Relaxed structures: P63/mmc Zr2N2S(0001) on I41/amd YVO4(100)

4 cells of Zr2N2S(0001) on 1 of YVO4(100), with [1-100] along [001]; the film is strained by +0.4% and −1.7% in the plane and +0.5% along its normal. The learned potential PET-MAD placed the film on the substrate, for up to three pairs of terminations. DFT then relaxed up to 6 Å on each side of the interface, with the rest of the substrate held and the rest of the film rigid, and the same atoms of each slab alone.

The interface (32 N, 48 O, 16 S, 12 V, 12 Y and 32 Zr atoms), relaxed in r2SCAN+rVV10:
152
Lattice="6.2837 0 0 0 7.1039 0 0 0 60.48" pbc="T T F"
O 5.881 0.001 7.192
O 5.119 3.547 7.19
O 3.581 1.297 8.325
O 1.136 2.249 8.324
O 1.136 4.851 8.319
O 3.584 5.801 8.323
V 6.276 3.55 8.377
V 4.726 7.101 8.379
Y 3.182 3.549 8.516
Y 1.534 7.101 8.515
O 5.217 3.552 9.755
O 5.785 7.098 9.756
O 2.678 3.553 10.692
O 2.038 7.1 10.694
V 3.14 0 12.004
O 4.229 1.308 12.007
O 0.488 2.243 12.008
V 1.575 3.552 12.003
Y 4.727 3.552 11.979
O 0.484 4.859 12.009
O 4.228 5.795 12.012
Y 6.272 7.103 11.981
O 2.048 0 13.309
O 2.665 3.552 13.309
O 5.807 0 14.234
O 5.189 3.552 14.234
Y 1.571 0 15.548
V 4.713 0 15.548
O 3.619 1.313 15.548
O 1.094 2.239 15.548
V 0 3.552 15.548
Y 3.142 3.552 15.548
O 1.094 4.865 15.548
O 3.619 5.79 15.548
O 5.807 0 16.861
O 5.189 3.552 16.861
O 2.048 0 17.786
O 2.665 3.552 17.786
Y 0 0 19.099
V 3.142 0 19.099
O 4.236 1.313 19.099
O 0.477 2.239 19.099
V 1.571 3.552 19.099
Y 4.713 3.552 19.099
O 0.477 4.865 19.099
O 4.236 5.79 19.099
O 2.048 0 20.413
O 2.665 3.552 20.413
O 5.807 0 21.338
O 5.189 3.552 21.338
Y 1.571 0 22.645
O 3.63 1.312 22.65
O 1.089 2.243 22.645
V 0 3.552 22.648
Y 3.153 3.552 22.626
O 1.089 4.862 22.644
V 4.724 0 22.665
O 3.63 5.793 22.65
O 5.794 0.001 23.994
O 5.194 3.553 23.966
O 2.697 3.554 24.841
O 2.107 0.001 24.853
O 0.437 2.233 26.096
V 1.523 3.553 26.079
O 0.437 4.874 26.096
V 3.173 0.002 26.165
Y 4.712 3.554 26.186
Y 0.003 0.002 26.328
O 4.265 1.316 26.289
O 4.265 5.791 26.29
O 2.033 0.002 27.424
O 2.563 3.553 27.406
N 6.077 0.002 28.919
N 6.077 3.554 28.952
N 3.119 1.764 29.27
N 3.119 5.343 29.271
Zr 2.029 3.554 29.533
Zr 2.017 0.002 29.571
Zr 5.134 1.774 29.698
Zr 5.134 5.333 29.698
S 0.952 1.78 31.471
S 0.952 5.327 31.471
S 4.123 0.002 31.573
S 4.111 3.554 31.564
Zr 2.012 0.002 33.42
Zr 5.149 1.778 33.425
Zr 2.012 3.554 33.418
Zr 5.149 5.33 33.425
N 6.221 0.002 33.871
N 3.06 1.778 33.875
N 6.22 3.554 33.87
N 3.06 5.33 33.875
N 1.995 0.002 35.616
N 5.137 1.778 35.616
N 1.995 3.554 35.616
N 5.137 5.33 35.616
Zr 6.2 0.002 36.068
Zr 3.058 1.778 36.068
Zr 6.2 3.554 36.068
Zr 3.058 5.33 36.068
S 4.093 0 37.97
S 0.952 1.776 37.97
S 4.093 3.552 37.97
S 0.952 5.328 37.97
Zr 6.199 0 39.872
Zr 3.057 1.776 39.872
Zr 6.199 3.552 39.872
Zr 3.057 5.328 39.872
N 1.994 0 40.324
N 5.136 1.776 40.324
N 1.994 3.552 40.324
N 5.136 5.328 40.324
N 6.212 0 42.071
N 3.07 1.776 42.071
N 6.212 3.552 42.071
N 3.07 5.328 42.071
Zr 2.008 0.001 42.523
Zr 5.15 1.777 42.523
Zr 2.008 3.553 42.523
Zr 5.15 5.329 42.523
S 4.115 0.001 44.426
S 0.973 1.777 44.426
S 4.115 3.553 44.426
S 0.973 5.329 44.426
Zr 2.009 0.002 46.328
Zr 5.151 1.778 46.328
Zr 2.009 3.554 46.328
Zr 5.151 5.33 46.328
N 6.213 0.002 46.781
N 3.071 1.778 46.781
N 6.213 3.554 46.781
N 3.071 5.33 46.781
N 1.995 0.002 48.526
N 5.137 1.778 48.526
N 1.995 3.554 48.526
N 5.137 5.33 48.526
Zr 6.198 0.002 48.969
Zr 3.056 1.778 48.969
Zr 6.198 3.554 48.969
Zr 3.056 5.33 48.969
S 4.095 0 50.868
S 0.953 1.776 50.868
S 4.095 3.552 50.868
S 0.953 5.328 50.868
Zr 6.2 0.001 52.746
Zr 3.058 1.777 52.746
Zr 6.2 3.553 52.746
Zr 3.058 5.329 52.746
N 2 0.003 53.295
N 5.142 1.779 53.295
N 2 3.555 53.295
N 5.142 5.331 53.295

The strained slab of P63/mmc Zr2N2S(0001) alone (32 N, 16 S and 32 Zr atoms), relaxed in r2SCAN+rVV10:
80
Lattice="6.2837 0 0 0 7.1039 0 0 0 38.4" pbc="T T F"
N 6.242 0.002 7.113
N 3.1 1.778 7.113
N 6.241 3.554 7.113
N 3.1 5.33 7.113
Zr 2.046 0.002 7.641
Zr 5.188 1.778 7.641
Zr 2.046 3.554 7.641
Zr 5.188 5.33 7.641
S 4.143 0.002 9.523
S 1.001 1.777 9.523
S 4.143 3.554 9.523
S 1.001 5.33 9.523
Zr 2.04 0.001 11.42
Zr 5.182 1.777 11.42
Zr 2.04 3.553 11.42
Zr 5.182 5.329 11.42
N 6.242 0.001 11.872
N 3.1 1.777 11.872
N 6.242 3.553 11.872
N 3.1 5.329 11.872
N 2.026 0.001 13.613
N 5.168 1.777 13.613
N 2.026 3.553 13.613
N 5.168 5.329 13.613
Zr 6.231 0.001 14.065
Zr 3.089 1.777 14.065
Zr 6.231 3.553 14.065
Zr 3.089 5.329 14.065
S 4.124 -0.001 15.967
S 0.982 1.775 15.967
S 4.124 3.551 15.967
S 0.982 5.327 15.967
Zr 3.087 1.775 17.87
Zr 6.229 3.551 17.87
Zr 3.087 5.327 17.87
Zr 6.229 7.103 17.87
N 2.024 -0.001 18.322
N 5.166 1.775 18.322
N 2.024 3.551 18.322
N 5.166 5.327 18.322
N 3.101 1.775 20.068
N 6.242 3.551 20.068
N 3.101 5.327 20.068
N 6.242 7.103 20.068
Zr 2.038 0 20.52
Zr 5.18 1.776 20.52
Zr 2.038 3.552 20.52
Zr 5.18 5.328 20.52
S 4.145 0 22.423
S 1.003 1.776 22.423
S 4.145 3.552 22.423
S 1.003 5.328 22.423
Zr 2.039 0.001 24.326
Zr 5.181 1.777 24.326
Zr 2.039 3.553 24.326
Zr 5.181 5.329 24.326
N 6.244 0.001 24.778
N 3.102 1.777 24.778
N 6.244 3.553 24.778
N 3.102 5.329 24.778
N 2.026 0.001 26.524
N 5.168 1.777 26.524
N 2.026 3.553 26.524
N 5.168 5.329 26.524
Zr 6.228 0.001 26.966
Zr 3.086 1.777 26.966
Zr 6.228 3.553 26.966
Zr 3.086 5.329 26.966
S 4.125 -0.001 28.865
S 0.984 1.775 28.865
S 4.125 3.551 28.865
S 0.984 5.327 28.865
Zr 6.231 0 30.744
Zr 3.089 1.776 30.744
Zr 6.231 3.552 30.744
Zr 3.089 5.328 30.744
N 2.031 0.002 31.292
N 5.172 1.778 31.292
N 2.031 3.554 31.292
N 5.172 5.33 31.292
